Relaxed structures from a DFT study of Cu substituting for Ni at the coincidence interface of NiAl(110) with O-terminated α-quartz SiO2(0001)

They can include metastable forms and reference structures, such as a clean host or a free molecule. Learned potentials proposed many of the starting structures, and made any amorphous part.

A periodic cell (Al64CuNi63), relaxed in r2SCAN:
128
Lattice="11.455 0 0 0 11.455 0 0 0 11.455" pbc="T T T"
Ni 2.866 0 0
Ni 5.726 0 0.001
Ni 8.585 0 0.001
Cu 11.454 0 0.001
Ni 2.862 2.864 0
Ni 5.726 2.864 0
Ni 8.589 2.864 0
Ni 11.453 2.868 0
Ni 2.862 5.728 0
Ni 5.726 5.728 0
Ni 8.589 5.728 0.001
Ni 11.453 5.728 0
Ni 2.863 8.591 0.001
Ni 5.726 8.591 0.001
Ni 8.589 8.591 0.001
Ni 11.453 8.587 0.001
Al 4.296 1.434 1.434
Al 7.156 1.434 1.434
Al 1.432 4.298 1.434
Al 4.295 4.297 1.432
Al 7.157 4.297 1.432
Al 10.02 4.298 1.434
Al 1.432 7.158 1.434
Al 4.295 7.159 1.432
Al 7.157 7.159 1.432
Al 10.02 7.158 1.434
Al 4.296 10.022 1.434
Al 7.156 10.022 1.434
Al 1.448 1.45 1.451
Al 10.003 1.45 1.451
Al 1.448 10.005 1.451
Al 10.003 10.005 1.451
Ni 2.863 0 2.865
Ni 5.726 0 2.865
Ni 8.589 0 2.865
Ni 11.453 0 2.869
Ni 2.871 2.873 2.873
Ni 5.726 2.866 2.866
Ni 8.581 2.873 2.873
Ni 11.453 2.864 2.865
Ni 2.864 5.728 2.866
Ni 5.726 5.728 2.863
Ni 8.588 5.728 2.866
Ni 11.453 5.728 2.865
Ni 2.871 8.582 2.873
Ni 5.726 8.589 2.866
Ni 8.58 8.582 2.874
Ni 11.453 8.591 2.865
Al 1.432 1.434 4.298
Al 4.295 1.432 4.297
Al 7.157 1.431 4.297
Al 10.02 1.434 4.298
Al 1.43 4.297 4.297
Al 4.297 4.298 4.299
Al 7.155 4.298 4.299
Al 10.022 4.297 4.297
Al 1.43 7.159 4.297
Al 4.297 7.157 4.299
Al 7.155 7.157 4.299
Al 10.022 7.159 4.297
Al 1.432 10.022 4.298
Al 4.295 10.024 4.297
Al 7.157 10.024 4.297
Al 10.02 10.022 4.298
Ni 2.863 0 5.728
Ni 5.726 0 5.728
Ni 8.589 0 5.728
Ni 11.454 0 5.728
Ni 2.864 2.866 5.728
Ni 5.726 2.863 5.728
Ni 8.588 2.866 5.728
Ni 11.453 2.865 5.728
Ni 2.861 5.728 5.728
Ni 5.726 5.728 5.728
Ni 8.591 5.728 5.728
Ni 11.454 5.728 5.728
Ni 2.865 8.589 5.728
Ni 5.726 8.592 5.728
Ni 8.588 8.589 5.728
Ni 11.454 8.591 5.728
Al 1.432 1.434 7.158
Al 4.295 1.432 7.159
Al 7.157 1.431 7.159
Al 10.02 1.434 7.158
Al 1.43 4.297 7.159
Al 4.297 4.298 7.157
Al 7.155 4.298 7.157
Al 10.022 4.297 7.159
Al 1.43 7.159 7.159
Al 4.297 7.157 7.157
Al 7.155 7.157 7.157
Al 10.022 7.159 7.159
Al 1.432 10.022 7.158
Al 4.295 10.024 7.159
Al 7.157 10.024 7.159
Al 10.02 10.022 7.158
Ni 2.863 0 8.591
Ni 5.726 0 8.591
Ni 8.589 0 8.591
Ni 11.454 0 8.587
Ni 2.872 2.873 8.582
Ni 5.726 2.866 8.59
Ni 8.581 2.873 8.583
Ni 11.453 2.864 8.591
Ni 2.864 5.728 8.59
Ni 5.726 5.728 8.593
Ni 8.588 5.728 8.59
Ni 11.454 5.728 8.592
Ni 2.872 8.582 8.583
Ni 5.726 8.589 8.59
Ni 8.581 8.582 8.582
Ni 11.454 8.591 8.591
Al 4.296 1.433 10.022
Al 7.156 1.434 10.022
Al 1.449 1.45 10.005
Al 10.004 1.45 10.005
Al 1.432 4.298 10.022
Al 4.295 4.297 10.024
Al 7.157 4.297 10.024
Al 10.02 4.298 10.022
Al 1.432 7.158 10.022
Al 4.295 7.159 10.024
Al 7.157 7.159 10.024
Al 10.02 7.158 10.022
Al 1.449 10.005 10.005
Al 4.296 10.022 10.022
Al 7.156 10.022 10.022
Al 10.004 10.005 10.006

A periodic cell (Al92CuNi91O96Si40), relaxed in r2SCAN with the first 54 atoms held:
320
Lattice="8.5906 0 0 0 20.2483 0 -0.2055 -1.1179 22.9978" pbc="T T T"
Al 0.323 1.729 0.011
Al 5.979 9.548 0.025
Al 0.394 13.598 -0.001
Ni 4.376 11.595 0.145
Ni 4.623 15.631 0.084
Ni 7.573 15.771 0.084
Al 6.074 5.73 0.183
Ni 1.766 19.882 0.2
Ni 4.412 19.917 0.238
Ni 7.407 20.069 0.189
Ni 7.306 3.6 0.286
Ni 2.131 4.267 0.263
Ni 1.568 7.398 0.301
Ni 7.726 11.599 0.334
Ni 4.506 3.777 0.377
Ni 7.671 7.635 0.387
Ni 3.167 9.546 0.438
Ni 1.755 11.624 0.533
O 2.204 10.683 20.132
Si 1.721 12.199 20.113
Si 6.151 -0.818 20.418
Si 1.805 7.101 20.401
Si 5.924 9.851 20.381
Si 6.051 14.707 20.443
Si 1.688 17.089 20.406
Si 5.831 4.633 20.533
Si 1.35 2.234 20.606
O 5.475 0.411 21.19
O 1.165 8.38 21.202
O 6.087 8.532 21.294
O 2.344 15.921 21.348
O 1.01 3.581 21.419
O 5.422 11.062 21.354
O 6.557 13.489 21.383
O 5.229 15.69 21.448
O 6.41 18.176 21.432
O 2.326 6.003 21.451
Al 2.36 9.73 21.535
O 0.728 17.831 21.503
O 6.87 3.853 21.569
O 1.46 12.817 21.64
O 1.416 0.973 21.668
O 4.889 5.296 21.715
Al -0.101 4.444 22.546
Al 3.287 5 22.596
Al 5.874 12.322 22.563
Al 5.809 16.915 22.613
Al 5.644 0.659 22.918
Al 0.334 8.46 22.94
Al 3.006 16.685 22.894
Al 0.069 16.781 22.876
Al 2.833 0.674 22.972
Al 2.891 12.56 22.989
Ni 1.487 14.754 22.977
Ni 4.699 13.74 1.828
Ni 4.659 17.796 1.839
Ni 7.375 17.818 1.774
Ni 7.425 13.744 1.923
Al 3.174 15.752 1.946
Ni 1.735 17.773 1.904
Ni 7.42 1.658 1.997
Al 0.363 3.665 2.026
Al 0.326 15.742 1.973
Al 6.057 15.768 1.982
Al 0.27 19.827 2.038
Ni 1.722 1.567 2.053
Ni 4.564 1.617 2.061
Ni 4.495 5.68 2.066
Ni 7.556 5.662 2.067
Al 3.197 7.744 2.058
Al 6.007 7.658 2.084
Ni 7.48 9.671 2.055
Al 6.047 11.719 2.07
Ni 1.757 13.714 2.099
Al 3.121 19.819 2.116
Al 6 19.87 2.053
Al 3.116 3.605 2.246
Al 6.001 3.673 2.198
Ni 1.765 5.711 2.181
Ni 4.721 9.719 2.188
Al 0.372 7.713 2.266
Ni 1.693 9.734 2.315
Al 0.282 11.73 2.32
Al 3.269 11.702 2.252
Al 0.273 17.782 3.925
Al 3.176 17.785 3.946
Ni 1.75 15.761 3.966
Ni 4.619 15.792 3.99
Ni 7.455 15.771 4.012
Al 6.036 17.804 3.965
Ni 4.593 19.818 4.044
Ni 7.459 19.826 4.042
Al 0.28 1.611 4.066
Al 3.139 1.599 4.117
Al 6.031 1.614 4.086
Ni 7.495 3.637 4.099
Al 0.316 5.665 4.142
Al 6.034 5.656 4.106
Ni 4.609 7.67 4.082
Ni 7.441 7.666 4.107
Al 0.295 13.769 4.118
Al 3.22 13.764 4.087
Al 6.03 13.768 4.055
Ni 1.685 19.824 4.063
Ni 1.681 3.634 4.166
Ni 4.588 3.632 4.159
Al 3.162 5.666 4.162
Ni 1.797 7.703 4.17
Al 0.285 9.721 4.217
Al 3.215 9.716 4.201
Al 6.067 9.708 4.161
Ni 1.775 11.734 4.239
Ni 4.665 11.733 4.218
Ni 7.421 11.766 4.222
Ni 1.718 17.822 5.915
Ni 4.558 17.83 5.996
Ni 7.495 17.782 5.987
Al 6.038 19.842 6.04
Ni 1.674 1.615 6.141
Ni 4.603 1.648 6.107
Ni 7.481 1.62 6.131
Ni 7.49 5.678 6.144
Al 6.031 7.683 6.132
Ni 1.77 13.749 6.149
Al 0.351 15.777 6.063
Al 3.139 15.788 6.051
Al 6.025 15.79 6.056
Al 0.282 19.834 6.085
Al 3.134 19.854 6.061
Al 3.118 3.648 6.153
Al 6.066 3.645 6.156
Al 0.304 3.663 6.193
Ni 4.606 5.641 6.153
Ni 1.715 5.704 6.178
Al 0.308 7.714 6.16
Al 3.199 7.699 6.155
Ni 1.744 9.747 6.218
Ni 4.637 9.719 6.223
Ni 7.46 9.724 6.179
Al 0.295 11.757 6.245
Al 3.207 11.75 6.222
Ni 4.615 13.78 6.173
Ni 7.459 13.787 6.184
Al 6.053 11.772 6.251
Al 6.018 17.822 7.937
Ni 7.552 15.804 8.05
Al 0.342 17.816 7.988
Al 3.091 17.847 7.977
Ni 4.586 19.85 8.005
Al 3.136 1.623 8.066
Al 6.043 1.593 8.093
Ni 4.538 3.651 8.119
Al 3.155 5.681 8.143
Al 6.083 5.67 8.106
Ni 1.789 7.727 8.131
Ni 7.437 7.724 8.131
Ni 4.496 15.827 8.055
Ni 7.458 19.849 8.098
Ni 1.686 -0.374 8.161
Al 0.283 1.627 8.187
Ni 7.547 3.665 8.233
Al 0.282 5.733 8.224
Ni 4.605 7.695 8.157
Al 0.289 9.734 8.204
Al 3.189 9.721 8.192
Al 6.069 9.742 8.178
Al 0.366 13.78 8.156
Al 3.216 13.765 8.211
Ni 1.719 3.674 8.284
Ni 4.627 11.74 8.275
Ni 1.792 11.769 8.266
Al 5.981 13.844 8.266
Ni 1.788 15.76 8.302
Ni 7.409 11.815 8.365
Ni 4.586 17.813 9.778
Ni 7.405 17.898 9.8
Ni 4.575 1.667 9.928
Cu 6.042 15.859 9.916
Ni 1.803 1.641 10.019
Al 5.977 3.654 10.05
Ni 1.765 5.684 10.027
Ni 4.665 5.738 9.961
Ni 4.669 9.679 10.029
Ni 7.552 13.83 9.99
Ni 1.692 17.909 9.992
Ni 7.379 1.697 10.059
Ni 7.401 5.636 10.145
Ni 0.322 7.663 10.057
Ni 7.447 9.638 10.101
Ni 1.726 9.731 10.056
Ni 1.786 13.699 10.121
Al 3.283 -0.398 10.159
Ni 5.927 -0.43 10.167
Al 6.081 7.698 10.228
Al 0.319 11.763 10.336
Al 0.255 15.973 10.271
Al 0.093 -0.338 10.361
Al 3.136 7.702 10.422
Al 3.244 11.647 10.353
Al 3.233 15.91 10.402
Al 3.243 3.713 10.479
Al 0.382 3.62 10.608
Al 6.031 11.775 10.565
O 4.544 12.391 11.623
O 7.625 11.295 11.692
O 3.113 14.582 11.659
Al 6.011 17.835 11.742
O 0.029 15.347 11.922
Al 5.581 1.049 11.989
Al 0.929 8.016 12.215
Al 1.348 18.423 12.243
O 0.228 -0.407 12.3
O 3.637 4.14 12.257
O 0.641 4.181 12.318
Al 5.259 5.383 12.287
O 7.067 5.585 12.302
O 2.756 7.952 12.298
O 4.513 17.266 12.5
O 7.087 1.515 12.739
Si 3.904 13.542 12.652
O 7.154 17.377 12.962
O 2.71 19.177 13.005
O 4.432 1.701 13.115
O 0.447 9.414 13.095
Si 8.341 5.177 13.188
O 4.977 6.836 13.161
Si 8.132 10.716 13.176
Si 8.142 16.162 13.209
Si 8.238 0.658 13.421
Si 4.004 3.159 13.508
Si 3.815 7.818 13.547
O 5.075 14.31 13.484
Si 3.941 18.324 13.553
O 0.62 6.599 13.697
O 2.92 12.733 13.693
O 0.947 17.13 13.657
O 0.384 11.948 13.823
O 5.293 4.162 13.942
O 5.187 19.347 13.857
O 0.794 1.647 13.971
O 4.407 9.257 13.997
O 6.789 10.392 13.988
O 7.537 15.118 14.297
O 7.788 4.588 14.608
O 7.619 -0.203 14.666
O 2.923 3.083 14.698
Si 1.743 12.163 14.684
O 2.978 7.171 14.771
Si 6.065 14.572 14.759
Si 5.703 9.635 14.891
O 3.363 17.518 14.855
Si 1.788 17.282 15.115
Si 6.139 -0.635 15.152
Si 1.738 2.087 15.194
Si 6.309 4.385 15.228
Si 1.448 6.929 15.166
O 2.037 10.749 15.441
O 6.205 13.155 15.517
O 6.295 8.289 15.579
O 0.937 8.303 15.846
O 1.49 13.255 15.847
O 5.476 15.672 15.792
O 1.496 15.879 15.78
O 2.268 0.727 15.872
O 5.447 0.552 15.99
O 5.827 5.691 16.03
O 5.287 10.686 16.033
O 6.171 18.26 15.997
O 1.205 18.515 15.957
O 6.219 3.076 16.133
O 1.395 5.647 16.125
O 0.972 2.975 16.314
Si 1.548 9.658 16.551
Si 6.055 7.151 16.699
Si 5.724 12.107 16.652
Si 1.533 14.589 16.735
Si 1.741 -0.463 16.823
Si 5.784 16.912 16.79
Si 5.684 1.8 16.969
Si 1.238 4.358 17.102
O 2.834 9.256 17.435
O 4.402 12.621 17.408
O 0.37 10.258 17.485
O 7.391 7.047 17.615
O 4.766 7.496 17.597
O 2.898 14.713 17.588
O 0.495 0.047 17.699
O 4.275 2.182 17.663
O 6.941 11.935 17.679
O 0.216 14.643 17.668
O 7.105 16.638 17.678
O 4.455 17.129 17.695
O 3.011 19.348 17.7
O 6.797 1.405 18.047
O 2.585 4.208 18.021
O -0.109 4.625 17.968
Si 3.866 8.542 18.444
Si 3.85 13.726 18.436
Si 8.055 11.13 18.51
Si 8.172 15.833 18.564
Si 3.89 18.35 18.607
Si 8.071 0.725 18.747
Si 7.954 5.981 18.688
Si 3.609 3.165 18.753
O 0.832 16.721 19.083
O 4.814 9.602 19.204
O 0.364 12.266 19.248
O 5.121 14.408 19.152
O 5.209 19.071 19.157
O 0.651 6.571 19.43
O 0.211 1.936 19.521
O 4.852 3.89 19.505
O 3.05 7.687 19.556
O 7.327 10.204 19.619
O 2.917 13.112 19.578
O 6.745 5.654 19.704
O 7.597 -0.406 19.79
O 2.779 2.33 19.854
O 7.43 15.332 19.892
O 2.96 17.921 19.851

A periodic cell (Al92CuNi91O96Si40), relaxed in r2SCAN with the first 54 atoms held:
320
Lattice="8.5906 0 0 0 20.2483 0 -0.2055 -1.1179 22.9978" pbc="T T T"
Al 0.323 1.729 0.011
Al 5.979 9.548 0.025
Al 0.394 13.598 -0.001
Ni 4.376 11.595 0.145
Ni 4.623 15.631 0.084
Ni 7.573 15.771 0.084
Al 6.074 5.73 0.183
Ni 1.766 19.882 0.2
Ni 4.412 19.917 0.238
Ni 7.407 20.069 0.189
Ni 7.306 3.6 0.286
Ni 2.131 4.267 0.263
Ni 1.568 7.398 0.301
Ni 7.726 11.599 0.334
Ni 4.506 3.777 0.377
Ni 7.671 7.635 0.387
Ni 3.167 9.546 0.438
Ni 1.755 11.624 0.533
O 2.204 10.683 20.132
Si 1.721 12.199 20.113
Si 6.151 -0.818 20.418
Si 1.805 7.101 20.401
Si 5.924 9.851 20.381
Si 6.051 14.707 20.443
Si 1.688 17.089 20.406
Si 5.831 4.633 20.533
Si 1.35 2.234 20.606
O 5.475 0.411 21.19
O 1.165 8.38 21.202
O 6.087 8.532 21.294
O 2.344 15.921 21.348
O 1.01 3.581 21.419
O 5.422 11.062 21.354
O 6.557 13.489 21.383
O 5.229 15.69 21.448
O 6.41 18.176 21.432
O 2.326 6.003 21.451
Al 2.36 9.73 21.535
O 0.728 17.831 21.503
O 6.87 3.853 21.569
O 1.46 12.817 21.64
O 1.416 0.973 21.668
O 4.889 5.296 21.715
Al -0.101 4.444 22.546
Al 3.287 5 22.596
Al 5.874 12.322 22.563
Al 5.809 16.915 22.613
Al 5.644 0.659 22.918
Al 0.334 8.46 22.94
Al 3.006 16.685 22.894
Al 0.069 16.781 22.876
Al 2.833 0.674 22.972
Al 2.891 12.56 22.989
Ni 1.487 14.754 22.977
Ni 4.7 13.73 1.822
Ni 4.662 17.787 1.84
Ni 7.376 17.81 1.773
Ni 7.428 13.735 1.919
Al 3.175 15.742 1.94
Ni 1.739 17.767 1.905
Ni 7.424 1.646 2.01
Al 0.365 3.65 2.036
Al 0.33 15.732 1.968
Al 6.06 15.757 1.975
Al 0.27 19.818 2.048
Ni 1.722 1.555 2.066
Ni 4.571 1.605 2.079
Ni 7.558 5.648 2.065
Ni 4.499 5.669 2.067
Al 6.011 7.645 2.085
Al 3.201 7.731 2.053
Ni 7.482 9.659 2.059
Al 6.047 11.706 2.066
Ni 1.758 13.702 2.097
Al 3.127 19.81 2.125
Al 6.004 19.859 2.063
Al 6.003 3.656 2.204
Ni 1.771 5.698 2.184
Ni 4.724 9.703 2.191
Al 3.271 11.682 2.248
Al 3.118 3.588 2.252
Al 0.373 7.693 2.267
Ni 1.691 9.716 2.31
Al 0.285 11.712 2.317
Al 0.276 17.761 3.922
Al 3.189 17.765 3.946
Al 6.035 13.738 4.042
Ni 1.756 15.741 3.955
Ni 7.46 15.743 3.998
Ni 4.623 15.761 3.974
Al 6.041 17.779 3.966
Al 0.282 1.584 4.096
Al 3.146 1.573 4.14
Al 6.041 1.586 4.115
Ni 7.497 3.612 4.115
Al 0.32 5.635 4.144
Al 6.038 5.628 4.108
Ni 4.611 7.646 4.08
Ni 7.445 7.64 4.107
Al 0.3 13.741 4.108
Al 3.223 13.737 4.075
Ni 1.69 19.802 4.076
Ni 4.607 19.794 4.068
Ni 7.46 19.799 4.069
Ni 1.685 3.602 4.182
Ni 4.597 3.603 4.17
Al 3.168 5.632 4.168
Ni 1.803 7.671 4.167
Al 0.291 9.69 4.216
Al 3.215 9.686 4.197
Al 6.07 9.678 4.161
Ni 1.778 11.708 4.236
Ni 4.667 11.702 4.214
Ni 7.425 11.734 4.215
Ni 1.727 17.784 5.897
Al 0.361 15.735 6.041
Al 3.143 15.746 6.03
Al 6.039 15.746 6.04
Ni 7.497 17.744 5.983
Ni 4.578 17.787 6.008
Ni 4.619 1.594 6.147
Ni 7.493 5.636 6.14
Al 6.036 7.635 6.131
Ni 1.773 13.703 6.146
Ni 4.618 13.732 6.144
Al 0.296 19.795 6.112
Al 3.144 19.811 6.079
Al 6.042 19.797 6.089
Ni 1.683 1.572 6.181
Ni 7.485 1.566 6.19
Al 0.303 3.612 6.22
Al 3.131 3.597 6.17
Al 6.075 3.589 6.185
Ni 1.716 5.648 6.183
Ni 4.619 5.592 6.153
Al 3.202 7.648 6.154
Al 0.316 7.665 6.158
Ni 1.753 9.7 6.216
Ni 4.638 9.668 6.216
Ni 7.467 9.678 6.178
Al 0.301 11.708 6.239
Al 3.212 11.702 6.215
Al 6.056 11.723 6.24
Ni 7.469 13.733 6.165
Ni 7.593 15.741 8.02
Ni 4.501 15.777 8.01
Al 6.048 17.74 7.968
Al 0.355 17.757 7.968
Al 3.096 17.78 7.971
Al 3.154 1.565 8.103
Al 3.169 5.623 8.138
Al 6.088 5.605 8.112
Ni 1.795 7.67 8.133
Ni 7.445 7.655 8.123
Ni 4.553 19.778 8.061
Ni 7.487 19.779 8.14
Al 6.057 1.528 8.176
Al 0.293 1.57 8.244
Ni 4.544 3.577 8.155
Al 0.289 5.673 8.235
Ni 4.613 7.638 8.153
Al 0.293 9.677 8.196
Al 3.197 9.664 8.192
Al 6.076 9.681 8.168
Al 0.373 13.712 8.151
Al 3.224 13.711 8.192
Al 5.968 13.808 8.229
Ni 1.732 19.818 8.199
Ni 1.734 3.615 8.303
Ni 7.556 3.592 8.29
Ni 1.804 11.709 8.26
Ni 4.636 11.686 8.262
Ni 7.404 11.753 8.347
Ni 1.786 15.693 8.284
Ni 6.074 15.796 9.836
Ni 4.576 17.748 9.786
Ni 7.473 17.801 9.831
Ni 7.504 13.788 9.936
Ni 4.543 1.561 10.021
Ni 1.797 5.648 10.026
Ni 4.665 5.685 9.967
Ni 4.686 9.635 10.02
Ni 1.689 17.775 9.954
Ni 1.843 1.585 10.06
Al 5.968 3.586 10.084
Ni 7.392 5.584 10.146
Ni 0.327 7.62 10.059
Ni 7.457 9.588 10.09
Ni 1.718 9.697 10.05
Ni 1.803 13.632 10.103
Cu 5.953 19.733 10.147
Ni 7.438 1.652 10.2
Al 6.087 7.652 10.22
Al 0.218 -0.406 10.301
Al 3.263 11.601 10.348
Al 0.308 11.735 10.327
Al 0.25 15.827 10.323
Al 3.317 15.788 10.333
Al 3.145 7.671 10.421
Al 3.255 19.732 10.435
Al 3.257 3.657 10.51
Al 0.414 3.603 10.612
Al 6.049 11.719 10.569
O 4.577 12.33 11.626
O 3.17 14.524 11.64
O 7.632 11.311 11.706
Al 5.952 17.267 11.687
O 0.236 15.317 12.036
Al 5.472 1.031 12.095
Al 0.935 8.051 12.203
Al 1.36 18.333 12.17
O 0.322 -0.455 12.302
O 3.632 4.143 12.28
O 0.646 4.188 12.321
Al 5.264 5.414 12.287
O 7.071 5.588 12.302
O 2.762 7.969 12.296
O 7.136 1.415 12.514
O 2.916 19.186 12.509
Si 3.958 13.501 12.645
O 4.572 17.12 12.755
O 7.21 17.308 12.89
O 4.998 6.884 13.141
O 0.459 9.436 13.106
Si 8.35 5.192 13.184
Si 8.146 10.741 13.188
Si 8.227 16.145 13.247
Si 8.275 0.646 13.338
O 4.518 1.783 13.315
Si 4.015 18.429 13.439
Si 3.824 7.845 13.543
O 5.147 14.267 13.466
Si 3.993 3.238 13.578
O 0.625 6.612 13.695
O 2.966 12.717 13.699
O 0.98 17.233 13.686
O 5.225 19.517 13.706
O 0.404 11.972 13.828
O 0.768 1.696 13.914
O 5.259 4.265 13.991
O 4.409 9.283 14.009
O 6.803 10.415 14.005
O 7.584 15.147 14.359
O 7.617 -0.133 14.612
O 7.788 4.596 14.602
O 2.862 3.14 14.718
Si 1.766 12.191 14.685
O 2.992 7.173 14.761
Si 6.094 14.58 14.764
O 3.268 17.986 14.813
Si 5.708 9.661 14.898
Si 6.138 -0.585 15.074
Si 1.803 17.409 15.143
Si 1.686 2.113 15.175
Si 6.32 4.419 15.249
Si 1.459 6.942 15.157
O 2.037 10.785 15.466
O 6.235 13.18 15.549
O 6.299 8.313 15.589
O 1.729 15.936 15.71
O 2.2 0.717 15.809
O 0.954 8.318 15.839
O 1.525 13.321 15.816
O 5.451 15.688 15.764
O 6.142 18.251 15.819
O 5.456 0.54 15.998
O 5.288 10.711 16.039
O 6.212 3.075 16.103
O 1.396 5.656 16.113
O 5.872 5.71 16.087
O 1.118 18.507 16.087
O 0.927 2.978 16.316
Si 1.543 9.678 16.555
Si 6.067 7.188 16.723
Si 5.721 12.129 16.666
Si 1.576 14.663 16.692
Si 5.76 16.962 16.721
Si 1.7 -0.416 16.849
Si 5.667 1.814 16.958
Si 1.217 4.369 17.091
O 2.823 9.277 17.448
O 4.386 12.654 17.392
O 0.351 10.267 17.479
O 0.201 14.783 17.534
O 4.248 2.207 17.627
O 4.758 7.517 17.595
O 2.878 14.743 17.639
O 4.412 17.229 17.585
O 2.977 -0.806 17.74
O 0.461 0.144 17.693
O 7.393 7.108 17.654
O 6.92 11.95 17.712
O 7.057 16.732 17.662
O -0.137 4.655 17.941
O 2.559 4.212 18.018
O 6.751 1.445 18.073
Si 3.858 8.558 18.448
Si 3.84 13.736 18.448
Si 8.05 11.14 18.517
Si 8.141 15.897 18.52
Si 3.871 18.395 18.585
Si 3.596 3.175 18.743
Si 7.947 6.002 18.692
Si 8.034 0.771 18.764
O 0.802 16.752 19.089
O 4.814 9.612 19.203
O 0.373 12.282 19.232
O 5.108 14.418 19.159
O 5.205 19.069 19.156
O 0.654 6.558 19.436
O 0.176 1.967 19.55
O 4.841 3.891 19.503
O 3.047 7.692 19.556
O 7.333 10.209 19.629
O 2.928 13.101 19.59
O 6.736 5.657 19.7
O 7.588 -0.395 19.778
O 2.767 2.32 19.831
O 7.414 15.317 19.827
O 2.96 17.902 19.82
